Relaxed structures from a DFT study of B at the (10-11)[1-210] symmetric tilt grain boundary in hcp Ru

They can include metastable forms and reference structures, such as a clean host or a free molecule. Learned potentials proposed many of the starting structures, and made any amorphous part.

A bicrystal and its third vector (BRu140), relaxed in r2SCAN:
141
Lattice="6.7603 -4.8633 0.0033 6.7603 4.8633 -0.0033 0 -0.0197 28.9271" pbc="T T T"
Ru 6.082 -2.666 0.002
Ru 8.786 -2.666 0.002
Ru 2.026 -0.425 0.003
Ru 4.73 -0.425 0.004
Ru 7.434 -0.425 0.003
Ru 10.138 -0.425 0.004
Ru 12.842 -0.425 0.003
Ru 4.731 2.197 0.001
Ru 7.434 2.196 0.002
Ru 10.138 2.197 0.001
Ru 7.434 -4.097 1.89
Ru 3.378 0.767 1.887
Ru 6.082 0.767 1.887
Ru 8.786 0.767 1.887
Ru 11.49 0.767 1.887
Ru 4.73 -1.519 2.28
Ru 7.434 -1.52 2.279
Ru 10.138 -1.519 2.28
Ru 6.081 3.344 2.276
Ru 8.787 3.344 2.276
Ru 6.082 -3.008 3.979
Ru 8.786 -3.008 3.979
Ru 4.73 1.856 3.977
Ru 7.434 1.855 3.976
Ru 10.138 1.856 3.977
Ru 0.674 -0.392 4.299
Ru 3.377 -0.391 4.3
Ru 6.082 -0.391 4.298
Ru 8.786 -0.391 4.298
Ru 11.491 -0.391 4.3
Ru 4.73 -1.876 6.02
Ru 7.434 -1.876 6.02
Ru 10.139 -1.876 6.02
Ru 6.082 2.986 6.019
Ru 8.786 2.986 6.019
Ru 6.082 -4.121 6.365
Ru 2.026 0.743 6.362
Ru 4.73 0.743 6.363
Ru 7.434 0.742 6.364
Ru 10.138 0.743 6.363
Ru 6.083 -0.751 8.074
Ru 8.785 -0.751 8.074
Ru 3.378 -0.749 8.071
Ru 11.49 -0.749 8.071
Ru 7.434 4.115 8.068
Ru 4.732 -2.994 8.415
Ru 7.434 -2.991 8.414
Ru 3.376 1.869 8.412
Ru 6.082 1.867 8.415
Ru 8.786 1.867 8.415
Ru 2.026 0.385 10.133
Ru 4.724 0.377 10.128
Ru 7.434 0.379 10.14
Ru 10.145 0.377 10.128
Ru 12.842 0.385 10.133
Ru 3.375 -1.866 10.455
Ru 6.079 -1.864 10.46
Ru 8.789 -1.864 10.46
Ru 4.733 2.997 10.452
Ru 7.434 3.002 10.456
Ru 4.726 -3.341 12.165
Ru 7.434 -3.345 12.158
Ru 3.382 1.522 12.162
Ru 6.073 1.505 12.161
Ru 8.795 1.505 12.161
Ru 2.046 -0.761 12.528
Ru 6.062 4.103 12.525
Ru 4.734 -0.767 12.557
Ru 7.434 -0.775 12.566
Ru 10.134 -0.767 12.557
Ru 7.434 2.667 14.188
Ru 3.395 -2.222 14.408
Ru 0.674 0.408 14.441
Ru 4.713 2.641 14.404
Ru 6.08 -2.22 14.451
Ru 8.788 -2.22 14.451
Ru 3.384 0.397 14.452
Ru 6.082 0.396 14.453
Ru 8.786 0.396 14.453
Ru 11.485 0.397 14.452
B 7.434 2.675 16.245
Ru 4.715 -0.836 16.335
Ru 10.154 -0.836 16.335
Ru 7.434 -0.828 16.35
Ru 2.098 -0.741 16.368
Ru 6.009 4.122 16.365
Ru 7.434 -3.377 16.746
Ru 4.715 -3.365 16.762
Ru 5.996 1.379 16.812
Ru 8.872 1.378 16.812
Ru 3.393 1.499 16.759
Ru 3.39 -1.898 18.485
Ru 6.08 -1.906 18.464
Ru 8.788 -1.906 18.464
Ru 4.718 2.965 18.481
Ru 7.434 2.964 18.487
Ru 2.032 0.349 18.787
Ru 4.717 0.345 18.806
Ru 7.434 0.323 18.796
Ru 10.151 0.345 18.806
Ru 12.836 0.349 18.787
Ru 4.734 -3.03 20.521
Ru 7.434 -3.033 20.511
Ru 3.374 1.833 20.518
Ru 6.087 1.834 20.508
Ru 8.781 1.834 20.508
Ru 3.376 -0.787 20.868
Ru 6.081 -0.789 20.862
Ru 8.787 -0.789 20.862
Ru 11.492 -0.787 20.868
Ru 7.434 4.079 20.859
Ru 6.084 -4.159 22.568
Ru 2.024 0.705 22.565
Ru 4.728 0.704 22.567
Ru 7.434 0.703 22.566
Ru 10.14 0.704 22.567
Ru 4.73 -1.914 22.914
Ru 7.434 -1.913 22.912
Ru 10.138 -1.914 22.914
Ru 6.083 2.946 22.907
Ru 8.785 2.946 22.907
Ru 0.674 -0.432 24.636
Ru 3.377 -0.43 24.635
Ru 6.083 -0.43 24.634
Ru 8.785 -0.43 24.634
Ru 11.491 -0.43 24.635
Ru 6.082 -3.046 24.955
Ru 8.786 -3.046 24.955
Ru 4.73 1.816 24.951
Ru 7.434 1.815 24.95
Ru 10.138 1.816 24.951
Ru 4.73 -1.558 26.656
Ru 7.434 -1.56 26.655
Ru 10.138 -1.558 26.656
Ru 6.082 3.305 26.651
Ru 8.786 3.305 26.651
Ru 7.434 -4.135 27.045
Ru 3.378 0.727 27.04
Ru 6.082 0.727 27.041
Ru 8.786 0.727 27.041
Ru 11.49 0.727 27.04
